Relaxed point defects in AlGaAu2O4 (P-3m1)

Each is one defect in a periodic cell, named by the atoms that it adds and removes. Nearby atoms may have rearranged, and its site needn't be the most stable one. Unless it was free, the lattice is the bulk crystal's, which may come from another functional.

O in place of one Au atom (Al12Au23Ga12O49, charge -1), loosely relaxed in r2SCAN:
96
Lattice="8.852 5.1107 0 0 10.2214 0 0 0 12.2806" pbc="T T T"
Al 4.427 2.557 0.003
Al 2.951 5.114 0.002
Al 5.903 5.115 0.006
Al 1.473 7.662 0.002
Al 4.42 7.667 0.002
Al 2.943 10.224 0.008
Al 5.897 10.224 0.002
Al 8.848 10.216 0.006
Al 7.373 12.774 0.002
O 2.943 1.709 0.919
O 1.472 4.251 0.924
O 4.425 4.261 0.919
O 7.381 4.263 0.923
O 2.948 6.813 0.918
O 5.903 6.818 0.916
O 8.848 6.815 0.899
O 1.467 9.371 0.918
O 4.422 9.371 0.918
O 7.373 9.365 0.915
O 5.9 11.927 0.918
O 8.849 11.923 0.918
O 8.822 6.822 2.413
Au 2.895 1.704 3.035
Au 1.444 4.205 3.034
Au 4.424 4.258 3.033
Au 7.406 4.313 3.033
Au 0 6.814 3.033
Au 2.948 6.805 3.033
Au 5.957 6.812 3.034
Au 7.404 9.324 3.035
Au 1.447 9.416 3.035
Au 4.426 9.368 3.033
Au 5.904 11.932 3.033
O 1.466 4.263 5.124
O 4.421 4.258 5.134
O 7.367 4.264 5.124
O 2.948 6.814 5.137
O 5.897 6.807 5.131
O 1.48 9.372 5.131
O 4.426 9.369 5.136
O 7.38 9.376 5.132
O 2.95 11.919 5.13
O 5.9 11.927 5.137
O 8.85 11.929 5.135
O 8.85 6.815 5.175
Ga 1.44 2.536 6.106
Ga 4.415 2.551 6.133
Ga 2.94 5.105 6.132
Ga 5.899 5.111 6.142
Ga 8.851 5.15 6.107
Ga 7.409 7.647 6.107
Ga 1.473 7.677 6.134
Ga 4.434 7.662 6.133
Ga 2.95 10.221 6.142
Ga 5.908 10.216 6.134
Ga 8.85 10.223 6.142
Ga 7.376 12.788 6.132
O 2.934 3.399 7.139
O 5.916 8.509 7.141
O 8.849 13.647 7.14
O 0.001 3.435 7.176
O 5.892 3.403 7.151
O 7.352 5.947 7.176
O 1.475 5.972 7.151
O 4.416 5.957 7.153
O 2.958 8.512 7.153
O 1.5 11.059 7.177
O 4.434 11.069 7.153
O 7.375 11.084 7.154
Au 2.945 3.406 9.233
Au 5.898 3.405 9.247
Au 1.47 5.965 9.247
Au 4.421 5.962 9.247
Au 2.951 8.517 9.247
Au 5.902 8.517 9.234
Au 4.426 11.071 9.247
Au 7.376 11.073 9.247
Au 8.85 13.631 9.234
Au 7.372 5.96 9.253
Au 8.848 8.521 9.254
Au 1.48 11.069 9.255
O 2.954 3.413 11.346
O 5.891 8.522 11.343
O 8.848 13.621 11.345
O 1.46 0.86 11.358
O -0.001 3.394 11.356
O 5.903 3.411 11.353
O 1.472 5.957 11.353
O 4.426 5.964 11.351
O 7.386 5.967 11.355
O 2.944 8.52 11.351
O 4.419 11.077 11.352
O 7.374 11.071 11.35
Al 1.497 2.57 12.275
Al 7.351 7.68 12.273
Al 8.849 15.305 12.275

Ga in place of one O atom (Al12Au24Ga13O47, charge +1), loosely relaxed in r2SCAN:
96
Lattice="8.852 5.1107 0 0 10.2214 0 0 0 12.2806" pbc="T T T"
Al 5.94 5.063 0.002
Al 5.926 10.174 0.006
O 7.433 9.248 0.808
O 1.547 4.218 0.919
O 4.467 4.24 0.929
O 0.041 6.742 0.916
O 2.986 6.754 0.92
O 5.92 6.783 0.892
O 1.545 9.236 0.909
O 4.453 9.312 0.925
O 3.049 11.882 0.923
O 5.927 11.903 0.882
O 7.404 14.385 0.916
Au 0.277 1.312 1.997
Ga 7.988 8.382 2.557
Au 2.932 1.702 3.034
Au 7.437 4.318 3.025
Au 4.373 4.394 3.014
Au 0.043 6.839 3.024
Au 2.941 6.815 3.022
Au 5.951 6.857 3.023
Au 1.514 9.307 3.013
Au 4.368 9.344 3.039
Au 5.713 12.339 2.977
Au 1.458 4.249 3.05
Au 6.879 10.197 3.442
O 2.942 1.733 5.102
O 1.447 4.301 5.141
O 4.399 4.32 5.085
O 7.365 4.318 5.088
O 2.927 6.848 5.1
O 5.891 6.861 5.121
O 1.474 9.404 5.081
O 4.419 9.406 5.141
O 5.875 11.998 5.145
O 8.835 11.957 5.133
O 8.837 6.867 5.152
O 7.39 9.393 5.408
Ga 1.437 2.568 6.115
Ga 4.408 2.597 6.128
Ga 2.927 5.142 6.13
Ga 5.886 5.161 6.121
Ga 8.849 5.193 6.09
Ga 1.455 7.711 6.12
Ga 4.411 7.694 6.13
Ga 2.942 10.253 6.129
Ga 7.363 12.838 6.13
Ga 7.405 7.672 6.19
Ga 8.847 10.257 6.247
Ga 5.895 10.249 6.263
O 2.946 3.432 7.117
O 5.879 3.47 7.126
O 4.397 5.986 7.126
O 2.929 8.542 7.126
O 1.498 11.081 7.147
O 8.845 13.697 7.106
O 0.048 3.43 7.248
O 1.48 6.015 7.154
O 7.347 5.97 7.161
O 5.852 8.503 7.196
O 4.409 11.113 7.157
O 7.365 11.186 7.216
Au 2.978 3.393 9.208
Au 5.917 3.42 9.219
Au 1.491 5.947 9.239
Au 4.435 5.947 9.223
Au 0.015 8.511 9.194
Au 2.951 8.501 9.22
Au 5.886 8.498 9.235
Au 4.43 11.066 9.246
Au 0.049 3.356 9.3
Au 7.401 5.947 9.255
Au 1.498 11.048 9.258
Au 7.388 11.078 9.277
O 3.034 3.368 11.33
O 1.514 5.882 11.339
O 4.469 5.917 11.334
O 0.034 8.413 11.316
O 2.973 8.457 11.33
O 5.871 8.482 11.305
O 4.452 11.016 11.34
O 5.946 13.608 11.326
O 0.085 3.241 11.41
O 7.478 5.927 11.413
O 1.477 11.027 11.427
O 7.413 11.004 11.356
Al 7.312 7.65 12.11
Al 1.626 2.529 12.245
Al 0.043 10.041 12.196
Al 4.495 12.732 12.237
Al 0.046 5.038 12.261
Al 3.009 5.068 12.256
Al 1.516 7.567 12.252
Al 4.433 7.615 12.257
Al 3 10.154 12.273
Al 7.408 12.697 12.263

Ga in place of one O atom (Al12Au24Ga13O47, charge +3), loosely relaxed in r2SCAN:
96
Lattice="8.852 5.1107 0 0 10.2214 0 0 0 12.2806" pbc="T T T"
Al 1.466 2.523 0.003
Al 7.397 7.637 0.007
Al 1.481 7.663 0
Al 4.436 7.658 0.006
Al 4.424 12.768 0.001
O 0.006 1.678 0.889
O 1.485 4.261 0.894
O 4.433 4.258 0.947
O 2.967 6.807 0.946
O 1.488 9.343 0.942
O 4.427 9.368 0.937
O 7.378 9.375 0.886
O 2.946 11.915 0.946
O 5.891 11.923 0.934
O 7.371 14.461 0.94
O 0.001 6.802 0.954
O 5.918 6.808 0.952
Au 1.681 4.416 2.938
Au 7.134 9.595 2.93
Au 2.897 1.724 3.032
Au 4.465 4.295 3.021
Au 3.022 6.841 3.023
Au 5.979 6.846 3.039
Au 1.526 9.234 3.014
Au 4.376 9.389 3.02
Au 8.844 11.888 3.05
Au 5.813 11.988 3.019
Au 7.33 14.38 3.009
Au 0.047 1.223 3.135
Ga 8.796 8.336 4.188
O 2.915 1.755 5.137
O 1.405 4.231 5.134
O 4.416 4.289 5.109
O 2.953 6.808 5.113
O 5.944 6.872 5.147
O 1.476 9.344 5.103
O 4.431 9.395 5.117
O 5.891 11.929 5.12
O 8.846 11.908 5.146
O 7.373 14.473 5.097
O 7.422 9.357 5.166
Ga 4.443 2.582 6.127
Ga 5.907 5.13 6.109
Ga 1.484 7.658 6.148
Ga 4.403 7.693 6.126
Ga 0 10.124 6.133
Ga 2.941 10.236 6.107
Ga 7.361 12.775 6.144
Ga 3.001 5.157 6.176
Ga 5.843 10.273 6.18
Ga 1.585 2.581 6.333
Ga 8.848 10.299 6.287
Ga 7.257 7.692 6.378
O 1.402 0.854 7.075
O 0.001 3.374 7.14
O 5.909 3.438 7.132
O 4.469 6.001 7.146
O 7.447 5.958 7.089
O 2.937 8.541 7.133
O 3 3.472 7.183
O 1.511 5.959 7.17
O 5.838 8.586 7.198
O 4.376 11.113 7.15
O 7.336 11.078 7.173
O 8.849 13.599 7.152
Au 7.392 5.95 9.246
Au 1.463 11.059 9.238
Au 0.002 3.4 9.277
Au 2.967 3.425 9.293
Au 5.908 3.421 9.25
Au 1.49 5.966 9.278
Au 4.451 5.977 9.258
Au 0 8.512 9.267
Au 2.946 8.523 9.251
Au 5.883 8.535 9.3
Au 4.403 11.091 9.257
Au 7.363 11.082 9.276
O 7.363 5.938 11.348
O 1.499 11.044 11.346
O 0.006 3.411 11.359
O 2.955 3.394 11.37
O 1.482 5.973 11.363
O 4.433 5.957 11.361
O 0.003 8.513 11.366
O 2.96 8.504 11.357
O 5.906 8.502 11.372
O 4.425 11.068 11.354
O 7.377 11.087 11.358
O 5.897 13.624 11.355
Al 0.005 0.004 12.265
Al 0.003 5.115 12.261
Al 2.963 5.108 12.258
Al 5.904 5.104 12.275
Al 2.957 10.21 12.274
Al 5.896 10.219 12.253
Al 7.376 12.775 12.279

Ga in place of one O atom (Al12Au24Ga13O47, charge -1), loosely relaxed in r2SCAN:
96
Lattice="8.852 5.1107 0 0 10.2214 0 0 0 12.2806" pbc="T T T"
Al 2.955 5.065 0.013
Al 4.443 7.613 0.017
Al 4.431 12.732 0.008
O 0.013 1.663 0.71
O 7.37 9.357 0.752
O 1.488 4.224 0.906
O 4.431 4.21 0.938
O 0.004 6.792 0.924
O 5.929 6.767 0.919
O 1.498 9.318 0.859
O 4.446 9.325 0.93
O 2.958 11.876 0.914
O 5.906 11.885 0.936
O 7.373 14.436 0.876
O 2.975 6.764 0.956
Au 0.207 0.982 2.876
Au 7.413 9.39 2.938
Au 2.922 1.704 3.029
Au 1.432 4.24 3.043
Au 4.403 4.24 3.033
Au 3.039 6.729 3.047
Au 1.681 9.072 2.997
Au 4.514 9.367 3.037
Au 5.874 11.892 3.042
Au 8.823 11.895 3.045
Au 7.248 14.371 3
Au 6.032 6.835 3.056
Ga 8.561 7.782 4.311
O 2.924 1.789 5.139
O 4.404 4.331 5.128
O 7.326 4.315 5.12
O 2.954 6.859 5.133
O 1.52 9.378 5.127
O 4.435 9.441 5.146
O 5.881 12.007 5.147
O 1.458 4.365 5.217
O 5.906 6.905 5.189
O 8.832 11.999 5.158
O 7.328 9.512 5.415
Ga 0.005 0.077 5.988
Ga 4.407 2.637 6.134
Ga 5.89 5.195 6.136
Ga 4.408 7.739 6.144
Ga 2.936 10.287 6.115
Ga 2.95 5.186 6.173
Ga 1.464 7.738 6.168
Ga 5.859 10.334 6.225
Ga 8.823 10.347 6.245
Ga 7.359 12.873 6.169
Ga 1.452 2.648 6.251
Ga 7.34 7.804 6.434
O 1.423 0.915 7.099
O 7.417 6.018 7.133
O 8.843 13.749 7.123
O 2.95 3.474 7.18
O 5.867 3.5 7.158
O 4.421 6.026 7.165
O 1.482 6.06 7.188
O 2.949 8.587 7.16
O 4.378 11.159 7.166
O 7.349 11.24 7.243
O 0.035 3.526 7.305
O 5.811 8.588 7.262
Au 7.377 5.957 9.218
Au 0.006 8.557 9.215
Au 1.485 11.074 9.199
Au 2.957 3.415 9.272
Au 5.88 3.425 9.253
Au 0.02 3.47 9.317
Au 1.488 6.011 9.28
Au 4.421 5.964 9.266
Au 2.954 8.525 9.256
Au 5.866 8.52 9.307
Au 4.412 11.087 9.264
Au 7.368 11.151 9.287
O 0.045 3.417 11.329
O 7.335 5.904 11.293
O 0.006 8.486 11.321
O 5.876 8.456 11.348
O 1.547 11.013 11.289
O 7.38 11.101 11.34
O 2.971 3.369 11.362
O 1.493 5.948 11.376
O 4.419 5.911 11.373
O 2.985 8.452 11.359
O 4.446 11.03 11.363
O 5.881 13.584 11.353
Al 1.482 2.509 12.248
Al 7.396 7.63 12.241
Al 0.013 10.199 12.191
Al 0.005 5.089 12.266
Al 5.905 5.072 12.268
Al 1.484 7.636 12.27
Al 2.969 10.17 12.262
Al 5.914 10.185 12.254
Al 7.383 12.756 12.267

Ga in place of one O atom (Al12Au24Ga13O47, charge -3), loosely relaxed in r2SCAN:
96
Lattice="8.852 5.1107 0 0 10.2214 0 0 0 12.2806" pbc="T T T"
Al 5.953 5.027 0.003
O 7.405 9.3 0.702
O 3.081 11.839 0.713
O 7.389 14.333 0.707
O 1.556 4.242 0.834
O 5.901 6.764 0.845
O 1.541 9.238 0.769
O 4.461 4.204 0.923
O 0.038 6.766 0.861
O 2.985 6.757 0.895
O 4.462 9.303 0.865
O 5.919 11.893 0.873
Ga 0.261 1.308 1.805
Au 7.11 10.027 2.934
Au 4.371 4.283 3.01
Au 1.426 4.445 3.012
Au 2.938 6.832 3.003
Au 5.801 6.824 3.02
Au 0.009 6.997 2.996
Au 1.585 9.377 2.994
Au 4.406 9.402 2.994
Au 5.756 12.178 2.98
Au 2.24 1.827 3.154
Au 7.774 4.885 3.151
Au 8.269 7.815 3.469
O 4.387 4.279 5.09
O 2.929 6.833 5.09
O 4.414 9.383 5.118
O 5.861 11.975 5.083
O 8.833 11.963 5.123
O 1.456 4.281 5.221
O 7.319 4.261 5.246
O 5.874 6.832 5.207
O 1.48 9.386 5.206
O 2.963 1.725 5.269
O 7.394 9.319 5.334
O 8.846 6.822 5.435
Ga 4.41 2.565 6.144
Ga 2.921 5.128 6.126
Ga 5.867 5.124 6.15
Ga 1.458 7.693 6.118
Ga 4.411 7.676 6.124
Ga 5.905 10.226 6.097
Ga 7.346 12.797 6.113
Ga 1.483 2.56 6.25
Ga 8.829 5.104 6.197
Ga 2.952 10.236 6.159
Ga 8.837 10.241 6.175
Ga 7.368 7.667 6.338
O 5.842 3.406 7.15
O 1.467 6.02 7.145
O 4.371 5.958 7.141
O 2.961 8.501 7.14
O 4.472 11.056 7.144
O 7.351 11.139 7.141
O 2.968 3.453 7.182
O 5.838 8.526 7.196
O 1.512 11.033 7.242
O 8.836 13.62 7.154
O 0.035 3.471 7.297
O 7.299 5.935 7.255
Au 2.981 3.4 9.23
Au 1.491 5.948 9.219
Au 4.422 5.923 9.232
Au 0.015 8.468 9.189
Au 2.975 8.465 9.212
Au 5.888 8.478 9.232
Au 4.472 11.021 9.203
Au 7.388 11.06 9.214
Au 5.877 13.594 9.21
Au 0.047 3.371 9.331
Au 7.372 5.93 9.297
Au 1.508 11.021 9.272
O 0.062 8.375 11.233
O 3.029 3.398 11.291
O 1.516 5.902 11.305
O 4.458 5.882 11.332
O 3.014 8.423 11.29
O 5.884 8.434 11.281
O 1.462 10.992 11.322
O 4.522 10.959 11.262
O 7.417 11.047 11.292
O 5.865 13.554 11.272
O 0.099 3.235 11.39
O 7.451 5.954 11.362
Al 0.007 10.009 12.116
Al 1.645 2.5 12.213
Al 2.999 5.058 12.247
Al 1.52 7.575 12.213
Al 4.453 7.597 12.238
Al 7.343 7.646 12.188
Al 3.004 10.154 12.227
Al 5.946 10.152 12.223
Al 4.474 12.695 12.211
Al 7.397 12.699 12.218
Al 0.042 5.031 12.263

Ga in place of one O atom (Al12Au24Ga13O47, charge +2, atomic moments summing to 0.9 μB), loosely relaxed in r2SCAN:
96
Lattice="8.852 5.1107 0 0 10.2214 0 0 0 12.2806" pbc="T T T"
Al 1.435 2.573 0.021
Al 4.408 2.606 0
Al 2.931 5.15 0.002
Al 5.886 5.17 0.008
Al 1.456 7.72 0.008
Al 2.943 10.261 0
Al 7.362 12.854 0.002
Al 8.847 5.209 0.053
O 7.384 9.402 0.711
O 1.447 4.302 0.936
O 8.839 6.882 0.906
O 4.422 9.408 0.93
O 5.877 12.023 0.928
O 2.944 1.739 0.951
O 4.402 4.328 0.973
O 7.368 4.33 0.971
O 2.931 6.852 0.961
O 5.893 6.871 0.952
O 1.479 9.408 0.968
O 8.836 11.97 0.951
Au 6.941 10.131 2.667
Au 1.45 4.243 3.009
Au 7.44 4.326 3.037
Au 4.382 4.363 3.044
Au 2.949 6.802 3.031
Au 5.952 6.85 3.037
Au 0.044 6.851 3.045
Au 1.527 9.287 3.034
Au 4.382 9.348 3.022
Au 2.939 11.915 3.018
Au 5.741 12.288 3.055
Ga 8.028 8.277 3.541
Au 0.341 1.251 4.119
O 1.516 4.209 5.108
O 4.452 4.231 5.111
O 0.032 6.748 5.123
O 2.981 6.749 5.111
O 5.952 6.778 5.146
O 1.539 9.26 5.141
O 4.463 9.305 5.11
O 3.035 11.864 5.12
O 5.919 11.907 5.135
O 7.409 14.412 5.134
O 7.45 9.216 5.21
Ga 1.57 2.503 6.14
Ga 5.93 5.053 6.132
Ga 4.435 7.609 6.149
Ga 5.923 10.173 6.115
Ga 0.043 5.042 6.165
Ga 2.996 5.059 6.159
Ga 1.512 7.576 6.166
Ga 3.001 10.153 6.155
Ga 4.474 12.73 6.178
Ga 7.4 12.702 6.152
Ga 7.334 7.626 6.335
Ga 0.034 10.072 6.254
O 0.071 3.276 7.119
O 4.47 5.913 7.149
O 7.44 5.907 7.138
O 1.489 11.02 7.115
O 4.459 11.015 7.148
O 7.405 10.995 7.125
O 2.997 3.359 7.151
O 1.51 5.883 7.152
O 0.027 8.411 7.182
O 2.973 8.455 7.156
O 5.875 8.488 7.183
O 5.94 13.594 7.159
Au 0.039 3.379 9.221
Au 4.433 11.071 9.248
Au 7.386 11.079 9.224
Au 2.968 3.4 9.274
Au 5.908 3.419 9.269
Au 1.487 5.954 9.261
Au 4.432 5.956 9.265
Au 7.388 5.951 9.271
Au 0.007 8.511 9.299
Au 2.951 8.507 9.267
Au 5.886 8.51 9.261
Au 1.496 11.056 9.256
O 0.04 3.452 11.285
O 5.855 8.522 11.319
O 7.36 11.188 11.313
O 1.494 0.868 11.362
O 2.946 3.446 11.382
O 5.879 3.484 11.373
O 1.468 6.017 11.363
O 4.401 6.001 11.377
O 7.344 5.991 11.358
O 2.931 8.549 11.374
O 4.417 11.117 11.351
O 8.842 13.698 11.395
Al 5.895 10.254 12.173
Al 8.844 10.266 12.205
Al 4.412 7.704 12.277
Al 7.411 7.682 12.254

Ga in place of one Au atom (Al12Au23Ga13O48, charge +2), loosely relaxed in r2SCAN:
96
Lattice="8.852 5.1107 0 0 10.2214 0 0 0 12.2806" pbc="T T T"
Al 1.481 2.556 0.004
Al 4.429 2.559 0.002
Al 2.955 5.113 0.001
Al 5.905 5.117 0.002
Al 1.473 7.661 0.001
Al 4.423 7.671 0
Al 7.372 7.67 0.005
Al 0.002 10.217 0.009
Al 2.949 10.221 0.002
Al 5.895 10.222 0
Al 8.847 10.218 0
Al 7.377 12.772 0.001
O 2.948 6.81 0.948
O 4.423 9.371 0.942
O 5.902 11.929 0.948
O 8.85 11.922 0.949
O 2.943 1.706 0.955
O 1.47 4.245 0.962
O 4.428 4.261 0.954
O 7.387 4.271 0.961
O 5.909 6.817 0.953
O 1.471 9.372 0.951
O 7.377 9.363 0.951
O 0 1.705 1.062
Ga 0.031 1.744 3.029
Au 2.886 1.698 3.031
Au 1.429 4.188 3.031
Au 4.425 4.261 3.029
Au 7.42 4.338 3.03
Au 2.939 6.794 3.029
Au 5.961 6.817 3.029
Au 7.398 9.317 3.029
Au 1.448 9.417 3.03
Au 4.422 9.368 3.028
Au 5.903 11.942 3.029
Au 8.846 11.924 3.028
O 0 1.705 4.989
O 2.938 1.704 5.101
O 1.466 4.247 5.094
O 4.424 4.26 5.098
O 7.381 4.271 5.092
O 2.945 6.81 5.104
O 5.907 6.815 5.099
O 1.469 9.376 5.102
O 4.422 9.37 5.109
O 7.377 9.363 5.101
O 5.899 11.929 5.104
O 8.848 11.923 5.101
Ga 1.476 2.554 6.131
Ga 4.427 2.557 6.135
Ga 2.952 5.111 6.136
Ga 5.902 5.114 6.134
Ga 1.472 7.662 6.135
Ga 4.423 7.668 6.133
Ga 7.373 7.667 6.127
Ga 0.001 10.219 6.126
Ga 2.949 10.219 6.137
Ga 5.895 10.221 6.135
Ga 8.847 10.219 6.136
Ga 7.376 12.774 6.134
O 1.46 0.859 7.123
O 0 3.389 7.119
O 2.951 3.408 7.132
O 5.908 3.414 7.132
O 1.473 5.951 7.133
O 4.431 5.964 7.133
O 7.393 5.97 7.116
O 2.944 8.516 7.136
O 5.901 8.516 7.135
O 4.42 11.078 7.135
O 7.374 11.067 7.135
O 8.85 13.627 7.132
Au 2.948 3.409 9.247
Au 5.907 3.413 9.249
Au 1.47 5.954 9.248
Au 4.428 5.965 9.247
Au 7.383 5.967 9.248
Au -0.001 8.518 9.246
Au 2.946 8.518 9.248
Au 5.901 8.52 9.246
Au 8.849 8.511 9.249
Au 4.42 11.075 9.248
Au 7.374 11.067 9.248
Au 1.469 0.856 9.251
O 1.458 0.862 11.387
O 0 3.386 11.385
O 2.951 3.411 11.37
O 5.91 3.418 11.371
O 1.472 5.949 11.37
O 4.433 5.966 11.368
O 7.397 5.974 11.385
O 2.942 8.518 11.365
O 5.901 8.517 11.364
O 4.418 11.081 11.367
O 7.374 11.067 11.366
O 8.849 13.628 11.368

Al in place of one O atom (Al13Au24Ga12O47, charge +1), loosely relaxed in r2SCAN:
96
Lattice="8.852 5.1107 0 0 10.2214 0 0 0 12.2806" pbc="T T T"
O 7.397 9.445 0.738
O 0.041 1.774 0.813
O 1.53 4.327 0.751
O 2.981 1.74 0.908
O 4.437 4.29 0.935
O 7.402 4.335 0.929
O 5.912 6.846 0.943
O 0.021 6.893 0.887
O 2.96 6.859 0.942
O 1.504 9.441 0.922
O 4.455 9.407 0.93
O 5.935 11.974 0.928
Au 1.014 3.572 2.69
Au 7.182 9.037 2.895
Au 8.847 12.055 2.932
Au 4.355 4.228 3.015
Au 7.392 4.321 2.995
Au 2.897 6.738 3.016
Au 5.844 6.714 3.02
Au 4.431 9.342 3.011
Au 1.492 9.414 2.997
Au 2.969 11.898 2.991
Au 5.94 11.891 3.013
Au 8.808 6.81 4.232
Al 0.031 4.922 4.392
O 8.847 11.793 5.049
O 4.367 4.193 5.101
O 2.902 6.717 5.112
O 5.833 6.743 5.102
O 1.517 9.262 5.068
O 4.459 9.304 5.096
O 5.925 11.832 5.114
O 2.98 11.871 5.089
O 7.31 14.367 5.063
O 1.326 4.328 5.454
O 7.549 9.446 5.467
Ga 8.835 15.27 6.047
Ga 1.506 2.467 6.137
Ga 5.872 5.027 6.112
Ga 1.467 7.609 6.107
Ga 4.394 7.603 6.123
Ga 2.956 10.148 6.103
Ga 4.434 12.712 6.119
Ga 7.367 12.714 6.107
Ga 2.949 5.059 6.179
Ga 7.331 7.567 6.166
Ga 5.892 10.17 6.172
Ga 8.848 10.047 6.98
O 2.958 3.331 7.142
O 4.414 5.903 7.139
O 7.349 5.859 7.112
O 5.881 8.446 7.137
O 2.951 8.46 7.116
O 1.474 10.98 7.092
O 4.419 11.011 7.128
O 5.886 13.565 7.12
O 8.843 13.566 7.059
O 0 3.088 7.277
O 1.503 6.006 7.277
O 7.334 11.116 7.273
Au 2.976 3.386 9.23
Au 5.892 3.415 9.237
Au 7.352 5.916 9.22
Au 0.007 8.543 9.21
Au 2.98 8.529 9.233
Au 5.897 8.496 9.238
Au 1.505 11.028 9.198
Au 4.432 11.064 9.239
Au 0.01 3.309 9.297
Au 1.523 6.039 9.328
Au 4.435 5.953 9.252
Au 7.35 11.149 9.322
O 3.019 3.423 11.302
O 0.033 3.479 11.284
O 7.357 6 11.318
O 1.503 6.071 11.35
O 5.885 8.526 11.319
O 0.023 8.611 11.341
O 1.544 11.098 11.29
O 4.469 11.107 11.346
O 7.405 11.186 11.34
O 5.921 3.463 11.354
O 4.435 6 11.36
O 2.98 8.564 11.352
Al 1.49 2.588 12.193
Al 0.032 5.168 12.225
Al 7.43 7.707 12.245
Al 5.934 10.263 12.242
Al 0.027 0.108 12.269
Al 4.458 2.596 12.268
Al 2.978 5.152 12.259
Al 5.919 5.161 12.268
Al 4.443 7.706 12.275
Al 1.498 7.752 12.261
Al 2.982 10.268 12.254
Al 7.402 12.863 12.258

Al in place of one O atom (Al13Au24Ga12O47, charge +3), loosely relaxed in r2SCAN:
96
Lattice="8.852 5.1107 0 0 10.2214 0 0 0 12.2806" pbc="T T T"
Al 0.013 0.034 0.036
Al 1.458 2.513 0.007
Al 7.427 7.628 0.011
Al 1.481 7.673 0.013
Al 4.439 7.666 0
Al 7.388 12.786 0.007
O 7.406 9.363 0.814
O 0.016 1.699 0.935
O 1.494 4.254 0.852
O 4.448 4.269 0.943
O 4.427 9.374 0.936
O 2.96 11.923 0.941
O 5.903 11.93 0.936
O 0.007 6.786 0.974
O 2.965 6.811 0.95
O 5.921 6.824 0.957
O 1.484 9.359 0.963
O 7.384 14.478 0.958
Au 6.96 9.566 2.815
Au 1.8 4.346 2.865
Au 2.902 1.705 3.015
Au 4.518 4.316 3.015
Au 2.989 6.837 3.023
Au 5.984 6.86 3.034
Au 1.445 9.3 3.022
Au 4.304 9.385 3.021
Au 5.836 12.007 3.025
Au 7.398 14.455 3.009
Au 8.842 11.813 3.069
Au 0.031 1.383 3.691
Al 8.766 8.796 4.104
O 2.94 1.719 5.115
O 1.357 4.21 5.104
O 4.417 4.276 5.1
O 2.937 6.788 5.108
O 5.919 6.848 5.133
O 1.471 9.32 5.1
O 4.419 9.373 5.113
O 5.895 11.913 5.12
O 7.367 14.453 5.091
O 7.454 9.332 5.198
O 8.838 11.859 5.162
Ga 4.437 2.564 6.132
Ga 5.9 5.11 6.117
Ga 1.473 7.646 6.146
Ga 4.398 7.673 6.133
Ga 2.941 10.212 6.122
Ga 7.359 12.766 6.142
Ga 8.848 15.238 6.13
Ga 1.555 2.541 6.23
Ga 2.996 5.134 6.167
Ga 5.843 10.248 6.17
Ga 7.272 7.666 6.308
Ga 8.837 10.279 6.399
O 1.413 0.844 7.07
O 0.008 3.337 7.133
O 2.963 3.443 7.135
O 5.901 3.422 7.131
O 4.459 5.982 7.141
O 7.431 5.952 7.084
O 2.931 8.518 7.134
O 4.379 11.093 7.144
O 8.843 13.585 7.148
O 1.52 5.945 7.175
O 5.852 8.559 7.171
O 7.315 11.074 7.189
Au 7.391 5.945 9.249
Au 1.468 11.053 9.238
Au 4.406 11.081 9.25
Au 0.01 3.372 9.26
Au 2.964 3.409 9.263
Au 5.906 3.418 9.253
Au 1.496 5.964 9.283
Au 4.448 5.968 9.255
Au 0.001 8.513 9.279
Au 2.946 8.519 9.256
Au 5.887 8.521 9.28
Au 7.361 11.085 9.283
O 0.026 3.403 11.326
O 4.436 11.071 11.347
O 2.98 3.395 11.351
O 7.372 5.944 11.358
O 1.488 5.986 11.36
O 4.439 5.966 11.36
O 0.009 8.518 11.388
O 2.954 8.512 11.366
O 5.894 8.5 11.353
O 1.503 11.046 11.352
O 7.389 11.106 11.35
O 5.914 13.634 11.36
Al 0.015 5.114 12.235
Al 2.974 5.108 12.232
Al 5.907 10.219 12.216
Al 5.916 5.115 12.274
Al 2.959 10.218 12.27
Al 4.437 12.774 12.271
